Relaxed surfaces of Pd2CuAl (I4/mmm)

Miller indices refer to the conventional cell with roughly a = 4.0 Å, c = 6.8 Å. A slab's termination, or an adsorbate's site, needn't be the most stable one. Unless it was free, the lattice is the bulk crystal's, which may come from another functional.

A (112) slab (4 Al, 4 Cu and 8 Pd atoms), relaxed in RPBE:
16
Lattice="4.4887 0 0 0 5.7778 0 0 0 20.9132" pbc="T T F"
Cu 0.223 0 7.024
Pd 2.475 1.449 7.239
Al 0.21 2.889 7.164
Pd 2.475 4.329 7.239
Pd 0.36 1.431 9.308
Pd 0.36 4.347 9.308
Al 2.62 0 9.405
Cu 2.604 2.889 9.415
Cu 0.796 0 11.499
Al 0.779 2.889 11.508
Pd 3.039 1.458 11.605
Pd 3.039 4.32 11.605
Al 3.189 0 13.749
Pd 0.925 1.44 13.674
Pd 0.925 4.337 13.674
Cu 3.177 2.889 13.889

A (112) slab with H added as an adsorbate (8 Al, 8 Cu, 1 H and 16 Pd atoms), relaxed in RPBE with the first 16 atoms held:
33
Lattice="4.4887 5.7778 0 -4.4887 5.7778 0 0 0 20.9132" pbc="T T F"
Cu -4.266 5.778 5.774
Cu 0.223 5.778 5.774
Al 0.21 2.889 5.914
Al 0.21 8.667 5.914
Pd -2.014 4.329 5.989
Pd 2.475 4.329 5.989
Pd -2.014 7.226 5.989
Pd 2.475 7.226 5.989
Pd 0.36 1.431 8.058
Pd 0.36 4.347 8.058
Pd 0.36 7.208 8.058
Pd 0.36 10.125 8.058
Cu -1.885 2.889 8.165
Al -1.868 5.778 8.155
Al 2.62 5.778 8.155
Cu -1.885 8.667 8.165
Al 0.773 2.889 10.269
Pd -1.464 4.315 10.348
Cu -3.705 5.799 10.262
Cu 0.784 5.757 10.262
Pd 3.025 7.24 10.348
Al 0.773 8.667 10.259
Pd 3.032 4.322 10.353
Pd -1.457 7.234 10.353
Pd 0.96 7.219 12.412
Pd 0.96 10.114 12.412
Pd 0.961 1.447 12.484
Pd 0.961 4.331 12.484
Al -1.266 5.778 12.493
Al 3.223 5.778 12.493
Cu -1.266 8.667 12.638
Cu -1.272 2.889 12.697
H 0.355 2.889 13.486

A (112) slab with H added as an adsorbate (8 Al, 8 Cu, 1 H and 16 Pd atoms), relaxed in RPBE with the first 16 atoms held:
33
Lattice="4.4887 5.7778 0 -4.4887 5.7778 0 0 0 20.9132" pbc="T T F"
Cu -4.266 5.778 5.774
Cu 0.223 5.778 5.774
Al 0.21 2.889 5.914
Al 0.21 8.667 5.914
Pd -2.014 4.329 5.989
Pd 2.475 4.329 5.989
Pd -2.014 7.226 5.989
Pd 2.475 7.226 5.989
Pd 0.36 1.431 8.058
Pd 0.36 4.347 8.058
Pd 0.36 7.208 8.058
Pd 0.36 10.125 8.058
Cu -1.885 2.889 8.165
Al -1.868 5.778 8.155
Al 2.62 5.778 8.155
Cu -1.885 8.667 8.165
Al 0.74 2.889 10.255
Cu -3.731 5.755 10.261
Cu 0.757 5.8 10.261
Al 0.747 8.667 10.266
Pd -1.485 4.318 10.351
Pd 2.997 4.319 10.358
Pd -1.491 7.237 10.358
Pd 3.004 7.237 10.351
Pd 0.79 1.443 12.407
Pd 0.79 4.335 12.407
Al -1.436 5.771 12.504
Al 3.053 5.785 12.504
Pd 0.794 7.224 12.48
Pd 0.794 10.11 12.48
Cu -1.459 8.667 12.647
Cu -1.46 2.889 12.716
H 1.363 8.667 13.494
